Relaxed structures from a DFT study of these cases:
- TiI4 adsorbed on Si(100)-(2×1), with one H on each dimer atom
- the reaction Si-H* + TiI4 → Si-I* + TiHI3 on Si(100)-(2×1), with one H on each dimer atom
- the reaction TiI4 → TiI3* + I* (opening one of the surface's Si-Si bonds) on Si(100)-(2×1), with one H on each dimer atom
- the reaction Si-H* + TiI4 → Si-TiI3* + HI on Si(100)-(2×1), with one H on each dimer atom

They can include metastable forms and reference structures, such as a clean host or a free molecule. Learned potentials proposed many of the starting structures, and made any amorphous part.

A slab (24 H, 4 I, 56 Si and 1 Ti atoms), relaxed in r2SCAN+rVV10 with the first 32 atoms held:
85
Lattice="10.8715 0 0 0 10.8715 0 0 0 30" pbc="T T F"
H 0.806 0.806 6.006
H 6.239 0.804 6
H 1.912 1.912 6.006
H 7.35 1.914 6
H 3.524 3.524 6.006
H 8.957 3.522 6
H 4.63 4.63 6.006
H 10.068 4.632 6
H 0.804 6.239 6
H 6.242 6.242 6.006
H 7.348 7.348 6.006
H 1.914 7.35 6
H 3.522 8.957 6
H 8.959 8.959 6.006
H 4.632 10.068 6
H 10.066 10.066 6.006
Si 0 0 6.928
Si 5.436 0 6.928
Si 2.718 2.718 6.928
Si 8.154 2.718 6.928
Si 0 5.436 6.928
Si 5.436 5.436 6.928
Si 2.718 8.154 6.928
Si 8.154 8.154 6.928
Si 4.077 1.359 8.287
Si 9.513 1.359 8.287
Si 1.359 4.077 8.287
Si 6.795 4.077 8.287
Si 4.077 6.795 8.287
Si 9.513 6.795 8.287
Si 1.359 9.513 8.287
Si 6.795 9.513 8.287
Si 8.13 0.024 9.644
Si 5.459 2.695 9.643
Si 10.847 2.743 9.643
Si 8.178 5.412 9.643
Si 2.695 5.459 9.644
Si 0.023 8.131 9.643
Si 5.414 8.176 9.644
Si 2.74 10.85 9.644
Si 1.357 1.361 10.917
Si 4.078 4.078 10.917
Si 6.797 6.792 10.919
Si 9.512 9.511 10.917
Si 6.795 1.361 11.084
Si 9.512 4.077 11.086
Si 1.357 6.794 11.084
Si 4.077 9.512 11.082
Si 10.869 0.002 12.231
Si 2.716 2.721 12.231
Si 5.439 5.433 12.235
Si 8.157 8.151 12.235
Si 5.436 0.001 12.481
Si 8.153 2.72 12.488
Si 10.87 5.437 12.488
Si 2.718 8.153 12.481
Si 9.586 1.283 13.727
Si 3.999 1.434 13.718
Si 1.436 4.004 13.727
Si 6.72 4.153 13.735
Si 4.153 6.719 13.72
Si 9.436 6.869 13.735
Si 6.87 9.436 13.72
Si 1.284 9.591 13.718
Si 2.213 0.505 14.94
Si 0.512 2.206 14.931
Si 4.921 3.223 14.938
Si 3.229 4.931 14.94
Si 5.938 7.652 14.94
Si 10.367 8.668 14.938
Si 8.659 10.36 14.94
Si 7.639 5.951 14.95
H 2.591 0.127 16.334
H 0.138 2.581 16.322
H 5.268 2.84 16.339
H 2.877 5.308 16.34
H 5.557 8.032 16.333
H 10.749 8.32 16.339
H 8.282 10.712 16.339
H 8.003 5.588 16.351
I 8.016 2.657 18.005
I 0.064 5.568 18.014
Ti 10.06 3.522 19.248
I 0.984 1.721 19.391
I 9.369 4.207 21.595

A slab (24 H, 4 I, 56 Si and 1 Ti atoms), relaxed in r2SCAN+rVV10 with the first 32 atoms held:
85
Lattice="10.8715 0 0 0 10.8715 0 0 0 30" pbc="T T F"
H 0.806 0.806 6.006
H 6.239 0.804 6
H 1.912 1.912 6.006
H 7.35 1.914 6
H 3.524 3.524 6.006
H 8.957 3.522 6
H 4.63 4.63 6.006
H 10.068 4.632 6
H 0.804 6.239 6
H 6.242 6.242 6.006
H 7.348 7.348 6.006
H 1.914 7.35 6
H 3.522 8.957 6
H 8.959 8.959 6.006
H 4.632 10.068 6
H 10.066 10.066 6.006
Si 0 0 6.928
Si 5.436 0 6.928
Si 2.718 2.718 6.928
Si 8.154 2.718 6.928
Si 0 5.436 6.928
Si 5.436 5.436 6.928
Si 2.718 8.154 6.928
Si 8.154 8.154 6.928
Si 4.077 1.359 8.287
Si 9.513 1.359 8.287
Si 1.359 4.077 8.287
Si 6.795 4.077 8.287
Si 4.077 6.795 8.287
Si 9.513 6.795 8.287
Si 1.359 9.513 8.287
Si 6.795 9.513 8.287
Si 8.132 0.023 9.644
Si 5.458 2.697 9.644
Si 10.849 2.741 9.643
Si 8.177 5.413 9.644
Si 2.694 5.46 9.644
Si 0.025 8.13 9.643
Si 5.413 8.177 9.643
Si 2.741 10.848 9.644
Si 1.36 1.36 10.918
Si 4.075 4.08 10.919
Si 6.793 6.794 10.917
Si 9.515 9.511 10.917
Si 6.795 1.359 11.082
Si 9.515 4.077 11.084
Si 1.36 6.795 11.086
Si 4.076 9.511 11.084
Si 2.715 2.722 12.235
Si 5.432 5.439 12.236
Si 8.155 8.151 12.23
Si 0.003 10.87 12.232
Si 5.436 0 12.481
Si 8.154 2.718 12.482
Si 0.002 5.435 12.487
Si 2.719 8.152 12.489
Si 9.588 1.281 13.72
Si 4.001 1.437 13.72
Si 1.435 4.003 13.734
Si 6.718 4.153 13.72
Si 4.152 6.719 13.737
Si 9.436 6.867 13.725
Si 6.874 9.438 13.718
Si 1.287 9.589 13.728
Si 2.212 0.513 14.941
Si 0.505 2.206 14.94
Si 4.934 3.22 14.942
Si 7.643 5.942 14.94
Si 5.951 7.65 14.939
Si 10.36 8.664 14.93
Si 8.659 10.366 14.942
Si 3.231 4.922 14.951
H 2.592 0.163 16.34
H 0.125 2.557 16.34
H 5.313 2.84 16.335
H 7.996 5.564 16.339
H 5.605 8.033 16.34
H 10.735 8.286 16.32
H 8.281 10.742 16.337
H 2.864 5.284 16.352
I 10.797 5.306 18.023
I 2.852 8.217 18.007
Ti 0.801 7.359 19.244
I 9.881 9.167 19.373
I 1.488 6.679 21.593

A slab (24 H, 4 I, 56 Si and 1 Ti atoms), relaxed in r2SCAN+rVV10 with the first 32 atoms held:
85
Lattice="10.8715 0 0 0 10.8715 0 0 0 30" pbc="T T F"
H 0.806 0.806 6.006
H 6.239 0.804 6
H 1.912 1.912 6.006
H 7.35 1.914 6
H 3.524 3.524 6.006
H 8.957 3.522 6
H 4.63 4.63 6.006
H 10.068 4.632 6
H 0.804 6.239 6
H 6.242 6.242 6.006
H 7.348 7.348 6.006
H 1.914 7.35 6
H 3.522 8.957 6
H 8.959 8.959 6.006
H 4.632 10.068 6
H 10.066 10.066 6.006
Si 0 0 6.928
Si 5.436 0 6.928
Si 2.718 2.718 6.928
Si 8.154 2.718 6.928
Si 0 5.436 6.928
Si 5.436 5.436 6.928
Si 2.718 8.154 6.928
Si 8.154 8.154 6.928
Si 4.077 1.359 8.287
Si 9.513 1.359 8.287
Si 1.359 4.077 8.287
Si 6.795 4.077 8.287
Si 4.077 6.795 8.287
Si 9.513 6.795 8.287
Si 1.359 9.513 8.287
Si 6.795 9.513 8.287
Si 8.13 0.023 9.644
Si 5.458 2.695 9.644
Si 10.849 2.743 9.644
Si 8.179 5.413 9.643
Si 2.693 5.458 9.644
Si 0.023 8.129 9.644
Si 5.414 8.178 9.643
Si 2.741 10.85 9.643
Si 1.36 1.362 10.917
Si 4.073 4.075 10.919
Si 6.799 6.797 10.915
Si 9.512 9.51 10.917
Si 6.794 1.36 11.084
Si 9.515 4.08 11.085
Si 1.356 6.791 11.086
Si 4.076 9.514 11.082
Si 10.87 0.001 12.226
Si 2.716 2.717 12.241
Si 5.436 5.439 12.223
Si 8.157 8.15 12.239
Si 5.435 0.001 12.484
Si 8.156 2.72 12.481
Si -0.001 5.435 12.496
Si 2.716 8.153 12.479
Si 9.591 1.284 13.719
Si 4.002 1.434 13.731
Si 1.432 3.996 13.74
Si 6.718 4.157 13.713
Si 4.153 6.719 13.715
Si 9.437 6.871 13.743
Si 6.87 9.438 13.722
Si 1.281 9.59 13.714
Si 2.211 0.497 14.943
Si 4.939 3.226 14.94
Si 3.236 4.927 14.933
Si 7.631 5.945 14.942
Si 5.935 7.652 14.939
Si 10.364 8.676 14.943
Si 8.657 10.372 14.939
Si 0.506 2.198 14.953
H 2.584 0.094 16.331
H 0.109 2.553 16.346
H 5.341 2.858 16.33
H 2.872 5.325 16.32
H 7.973 5.557 16.343
H 5.557 8.031 16.333
H 10.752 8.331 16.342
H 8.282 10.752 16.333
I 10.754 5.492 17.942
I 2.793 2.646 18.626
I 3.698 6.703 19.161
Ti 1.902 4.909 19.377
I 1.166 4.752 21.803

A slab (24 H, 4 I, 56 Si and 1 Ti atoms), relaxed in r2SCAN+rVV10 with the first 32 atoms held:
85
Lattice="10.8715 0 0 0 10.8715 0 0 0 30" pbc="T T F"
H 0.806 0.806 6.006
H 6.239 0.804 6
H 1.912 1.912 6.006
H 7.35 1.914 6
H 3.524 3.524 6.006
H 8.957 3.522 6
H 4.63 4.63 6.006
H 10.068 4.632 6
H 0.804 6.239 6
H 6.242 6.242 6.006
H 7.348 7.348 6.006
H 1.914 7.35 6
H 3.522 8.957 6
H 8.959 8.959 6.006
H 4.632 10.068 6
H 10.066 10.066 6.006
Si 0 0 6.928
Si 5.436 0 6.928
Si 2.718 2.718 6.928
Si 8.154 2.718 6.928
Si 0 5.436 6.928
Si 5.436 5.436 6.928
Si 2.718 8.154 6.928
Si 8.154 8.154 6.928
Si 4.077 1.359 8.287
Si 9.513 1.359 8.287
Si 1.359 4.077 8.287
Si 6.795 4.077 8.287
Si 4.077 6.795 8.287
Si 9.513 6.795 8.287
Si 1.359 9.513 8.287
Si 6.795 9.513 8.287
Si 8.13 0.024 9.643
Si 5.459 2.694 9.644
Si 10.849 2.741 9.644
Si 8.176 5.414 9.644
Si 2.695 5.459 9.643
Si 0.022 8.13 9.644
Si 5.413 8.178 9.644
Si 2.743 10.848 9.644
Si 1.363 1.36 10.917
Si 4.077 4.078 10.917
Si 6.793 6.796 10.92
Si 9.509 9.511 10.916
Si 6.794 1.358 11.085
Si 9.511 4.076 11.083
Si 1.359 6.794 11.083
Si 4.08 9.515 11.086
Si 2.72 2.721 12.235
Si 5.435 5.435 12.234
Si 8.148 8.158 12.239
Si 0.002 10.868 12.224
Si 5.438 0.001 12.493
Si 8.151 2.718 12.484
Si -0.001 5.434 12.483
Si 2.721 8.152 12.481
Si 9.594 1.282 13.713
Si 4.004 1.441 13.729
Si 1.435 4.002 13.727
Si 6.715 4.153 13.728
Si 4.153 6.718 13.725
Si 9.434 6.868 13.721
Si 6.869 9.438 13.743
Si 1.284 9.586 13.716
Si 2.208 0.508 14.926
Si 0.504 2.21 14.939
Si 3.219 4.935 14.949
Si 7.648 5.94 14.945
Si 10.371 8.653 14.935
Si 8.68 10.363 14.936
Si 4.923 3.234 14.953
Si 5.94 7.639 14.952
H 2.59 0.115 16.31
H 0.11 2.585 16.33
H 2.841 5.316 16.343
H 8.028 5.562 16.339
H 5.552 7.993 16.349
H 10.736 8.273 16.332
H 8.349 10.751 16.338
H 5.301 2.874 16.351
I 5.744 0.017 17.99
I 2.276 8.735 18.652
I 2.296 2.082 18.973
Ti 3.599 10.797 19.352
I 4.188 10.609 21.816

A slab (24 H, 4 I, 56 Si and 1 Ti atoms), relaxed in r2SCAN+rVV10 with the first 32 atoms held:
85
Lattice="10.8715 0 0 0 10.8715 0 0 0 30" pbc="T T F"
H 0.806 0.806 6.006
H 6.239 0.804 6
H 1.912 1.912 6.006
H 7.35 1.914 6
H 3.524 3.524 6.006
H 8.957 3.522 6
H 4.63 4.63 6.006
H 10.068 4.632 6
H 0.804 6.239 6
H 6.242 6.242 6.006
H 7.348 7.348 6.006
H 1.914 7.35 6
H 3.522 8.957 6
H 8.959 8.959 6.006
H 4.632 10.068 6
H 10.066 10.066 6.006
Si 0 0 6.928
Si 5.436 0 6.928
Si 2.718 2.718 6.928
Si 8.154 2.718 6.928
Si 0 5.436 6.928
Si 5.436 5.436 6.928
Si 2.718 8.154 6.928
Si 8.154 8.154 6.928
Si 4.077 1.359 8.287
Si 9.513 1.359 8.287
Si 1.359 4.077 8.287
Si 6.795 4.077 8.287
Si 4.077 6.795 8.287
Si 9.513 6.795 8.287
Si 1.359 9.513 8.287
Si 6.795 9.513 8.287
Si 8.132 0.022 9.645
Si 5.458 2.695 9.644
Si 10.849 2.743 9.644
Si 8.178 5.413 9.643
Si 2.692 5.459 9.643
Si 0.023 8.13 9.644
Si 5.414 8.178 9.644
Si 2.741 10.849 9.643
Si 1.359 1.359 10.917
Si 4.072 4.076 10.917
Si 6.799 6.797 10.916
Si 9.514 9.511 10.92
Si 6.796 1.36 11.083
Si 9.514 4.079 11.085
Si 1.355 6.792 11.086
Si 4.076 9.514 11.082
Si 0.001 0.001 12.232
Si 2.715 2.716 12.237
Si 5.434 5.439 12.222
Si 8.159 8.149 12.24
Si 5.436 0.002 12.482
Si 8.157 2.719 12.483
Si 10.869 5.435 12.495
Si 2.714 8.155 12.48
Si 9.592 1.284 13.726
Si 4.002 1.433 13.727
Si 1.431 3.995 13.734
Si 6.714 4.155 13.71
Si 4.15 6.721 13.713
Si 9.438 6.87 13.747
Si 6.873 9.44 13.72
Si 1.283 9.589 13.723
Si 2.217 0.498 14.948
Si 4.934 3.226 14.938
Si 3.231 4.928 14.927
Si 7.623 5.946 14.936
Si 5.934 7.655 14.933
Si 8.659 10.369 14.943
Si 0.514 2.198 14.954
Si 10.366 8.672 14.951
H 2.595 0.116 16.342
H 5.329 2.853 16.329
H 2.857 5.323 16.312
H 7.945 5.556 16.34
H 5.566 8.033 16.33
H 10.756 8.324 16.35
H 8.278 10.748 16.336
H 0.135 2.552 16.354
I 10.578 5.421 17.905
I 3.19 7.505 18.715
I 3.081 3.275 18.945
Ti 1.81 5.451 19.329
I 1.142 5.603 21.775

A slab (24 H, 4 I, 56 Si and 1 Ti atoms), relaxed in r2SCAN+rVV10 with the first 32 atoms held:
85
Lattice="10.8715 0 0 0 10.8715 0 0 0 30" pbc="T T F"
H 0.806 0.806 6.006
H 6.239 0.804 6
H 1.912 1.912 6.006
H 7.35 1.914 6
H 3.524 3.524 6.006
H 8.957 3.522 6
H 4.63 4.63 6.006
H 10.068 4.632 6
H 0.804 6.239 6
H 6.242 6.242 6.006
H 7.348 7.348 6.006
H 1.914 7.35 6
H 3.522 8.957 6
H 8.959 8.959 6.006
H 4.632 10.068 6
H 10.066 10.066 6.006
Si 0 0 6.928
Si 5.436 0 6.928
Si 2.718 2.718 6.928
Si 8.154 2.718 6.928
Si 0 5.436 6.928
Si 5.436 5.436 6.928
Si 2.718 8.154 6.928
Si 8.154 8.154 6.928
Si 4.077 1.359 8.287
Si 9.513 1.359 8.287
Si 1.359 4.077 8.287
Si 6.795 4.077 8.287
Si 4.077 6.795 8.287
Si 9.513 6.795 8.287
Si 1.359 9.513 8.287
Si 6.795 9.513 8.287
Si 8.13 0.023 9.643
Si 5.458 2.694 9.643
Si 10.848 2.743 9.644
Si 8.178 5.414 9.644
Si 2.694 5.459 9.643
Si 0.023 8.13 9.644
Si 5.414 8.177 9.644
Si 2.742 10.849 9.644
Si 1.359 1.361 10.917
Si 4.073 4.075 10.916
Si 6.797 6.796 10.92
Si 9.511 9.512 10.916
Si 6.795 1.358 11.083
Si 9.515 4.08 11.086
Si 1.357 6.793 11.085
Si 4.077 9.512 11.085
Si 2.714 2.721 12.238
Si 5.435 5.432 12.227
Si 8.155 8.156 12.238
Si 0.001 10.87 12.227
Si 5.437 -0.001 12.485
Si 8.155 2.718 12.481
Si 0.001 5.436 12.493
Si 2.716 8.152 12.483
Si 9.59 1.281 13.716
Si 4 1.435 13.722
Si 1.434 4.001 13.74
Si 6.718 4.152 13.719
Si 4.153 6.715 13.718
Si 9.44 6.876 13.732
Si 6.87 9.437 13.732
Si 1.28 9.588 13.721
Si 2.214 0.502 14.94
Si 0.507 2.199 14.944
Si 4.933 3.22 14.942
Si 3.234 4.927 14.947
Si 7.641 5.946 14.93
Si 5.935 7.645 14.942
Si 8.662 10.372 14.944
Si 10.366 8.668 14.952
H 2.59 0.123 16.335
H 0.121 2.55 16.342
H 5.307 2.834 16.335
H 2.879 5.312 16.345
H 8.02 5.554 16.316
H 5.536 8.013 16.333
H 10.762 8.302 16.343
H 8.287 10.775 16.332
I 0.056 5.325 18.078
I 8.076 8.257 18.634
I 7.003 4.237 19.078
Ti 8.851 5.959 19.407
I 9.442 6.067 21.876

A molecule (1 H, 3 I and 1 Ti atoms), relaxed in r2SCAN+rVV10:
5
pbc="F F F"
H -0.358 0.66 -1.481
Ti 0.003 -0.006 0.013
I -2.004 -1.493 0.442
I 2.181 -1.216 -0.453
I 0.177 2.055 1.479

A slab (24 H, 4 I, 56 Si and 1 Ti atoms), relaxed in r2SCAN+rVV10 with the first 32 atoms held:
85
Lattice="10.8715 0 0 0 10.8715 0 0 0 30" pbc="T T F"
H 0.806 0.806 6.006
H 6.239 0.804 6
H 1.912 1.912 6.006
H 7.35 1.914 6
H 3.524 3.524 6.006
H 8.957 3.522 6
H 4.63 4.63 6.006
H 10.068 4.632 6
H 0.804 6.239 6
H 6.242 6.242 6.006
H 7.348 7.348 6.006
H 1.914 7.35 6
H 3.522 8.957 6
H 8.959 8.959 6.006
H 4.632 10.068 6
H 10.066 10.066 6.006
Si 0 0 6.928
Si 5.436 0 6.928
Si 2.718 2.718 6.928
Si 8.154 2.718 6.928
Si 0 5.436 6.928
Si 5.436 5.436 6.928
Si 2.718 8.154 6.928
Si 8.154 8.154 6.928
Si 4.077 1.359 8.287
Si 9.513 1.359 8.287
Si 1.359 4.077 8.287
Si 6.795 4.077 8.287
Si 4.077 6.795 8.287
Si 9.513 6.795 8.287
Si 1.359 9.513 8.287
Si 6.795 9.513 8.287
Si 8.13 0.024 9.644
Si 0.002 2.732 9.641
Si 5.456 2.698 9.644
Si 8.165 5.417 9.645
Si 2.686 5.468 9.647
Si 0.023 8.131 9.642
Si 5.422 8.152 9.641
Si 2.736 10.861 9.645
Si 4.069 4.085 10.916
Si 9.515 9.511 10.916
Si 1.391 1.385 10.961
Si 9.538 4.086 11.039
Si 6.769 6.763 10.96
Si 4.068 9.488 11.039
Si 6.792 1.362 11.079
Si 1.351 6.803 11.095
Si 0.01 0.005 12.227
Si 8.15 8.144 12.227
Si 2.744 2.782 12.303
Si 5.373 5.409 12.302
Si 8.194 2.744 12.424
Si 5.41 10.832 12.424
Si 10.849 5.442 12.482
Si 2.712 8.176 12.482
Si 9.588 1.294 13.689
Si 4.003 1.381 13.704
Si 6.773 4.15 13.704
Si 9.423 6.874 13.736
Si 6.86 9.438 13.689
Si 1.28 9.602 13.737
Si 1.4 4.054 13.772
Si 4.101 6.753 13.772
H 6.834 1.319 14.686
Si 2.195 0.537 14.946
Si 0.484 2.22 14.933
Si 5.786 2.368 14.861
Si 7.617 5.959 14.946
Si 5.934 7.67 14.933
Si 10.335 8.69 14.927
Si 8.64 10.385 14.903
Si 2.878 5.276 15.164
H 3.913 4.24 15.529
H 2.586 0.238 16.35
H 0.091 2.54 16.336
H 7.917 5.567 16.349
H 5.615 8.062 16.336
H 10.671 8.353 16.336
H 8.269 10.757 16.299
I 5.725 2.429 17.321
Ti 2.113 6.045 17.535
I 10.53 5.455 17.761
I 2.702 8.5 17.759
I 3.408 4.751 19.278

A slab (23 H, 3 I, 56 Si and 1 Ti atoms), relaxed in r2SCAN+rVV10 with the first 32 atoms held:
83
Lattice="10.8715 0 0 0 10.8715 0 0 0 30" pbc="T T F"
H 0.806 0.806 6.005
H 6.239 0.804 6
H 1.912 1.912 6.005
H 7.35 1.914 6
H 3.524 3.524 6.005
H 8.957 3.522 6
H 4.63 4.63 6.005
H 10.068 4.632 6
H 0.804 6.239 6
H 6.242 6.242 6.005
H 7.348 7.348 6.005
H 1.914 7.35 6
H 3.522 8.957 6
H 8.959 8.959 6.005
H 4.632 10.068 6
H 10.066 10.066 6.005
Si 0 0 6.928
Si 5.436 0 6.928
Si 2.718 2.718 6.928
Si 8.154 2.718 6.928
Si 0 5.436 6.928
Si 5.436 5.436 6.928
Si 2.718 8.154 6.928
Si 8.154 8.154 6.928
Si 4.077 1.359 8.287
Si 9.513 1.359 8.287
Si 1.359 4.077 8.287
Si 6.795 4.077 8.287
Si 4.077 6.795 8.287
Si 9.513 6.795 8.287
Si 1.359 9.513 8.287
Si 6.795 9.513 8.287
Si 8.13 0.021 9.646
Si 5.464 2.689 9.642
Si 10.849 2.741 9.643
Si 8.177 5.409 9.643
Si 2.692 5.459 9.641
Si 0.019 8.136 9.644
Si 5.415 8.18 9.642
Si 2.741 10.85 9.647
Si 1.355 1.361 10.921
Si 4.077 4.071 10.903
Si 6.798 6.798 10.912
Si 9.509 9.514 10.927
Si 6.794 1.351 11.091
Si 9.509 4.068 11.085
Si 1.356 6.801 11.078
Si 4.088 9.521 11.087
Si 10.86 0.009 12.244
Si 2.731 2.711 12.227
Si 5.429 5.438 12.208
Si 8.156 8.147 12.244
Si 5.446 0 12.513
Si 8.149 2.706 12.494
Si 10.866 5.438 12.471
Si 2.72 8.165 12.469
Si 4.005 1.443 13.749
Si 1.437 4.006 13.689
Si 6.708 4.159 13.696
Si 4.15 6.724 13.696
Si 9.437 6.861 13.734
Si 1.293 9.605 13.71
Si 9.581 1.278 13.764
Si 6.884 9.42 13.752
Si 0.514 2.238 14.932
Si 4.912 3.271 14.928
Si 3.203 4.954 14.915
Si 7.639 5.92 14.935
Si 5.931 7.621 14.943
Si 10.404 8.645 14.933
Si 2.202 0.52 14.953
Si 8.668 10.343 15.019
H 0.168 2.683 16.311
H 5.291 2.974 16.336
H 2.822 5.334 16.308
H 8.006 5.48 16.312
H 5.513 7.976 16.328
H 10.855 8.255 16.298
H 2.555 0.132 16.35
Ti 8.125 10.345 17.51
I 5.736 0.32 17.691
I 8.288 7.957 18.402
I 9.853 0.993 18.584
